Relaxed crystal structures

Sc3PbN (Pm-3m), no spin, relaxed in r2SCAN+rVV10:
{"group": "Pm-3m", "cell": {"a": 4.458}, "sites": [["Sc", "3c", 0, 0.5, 0.5], ["Pb", "1a", 0, 0, 0], ["N", "1b", 0.5, 0.5, 0.5]]}
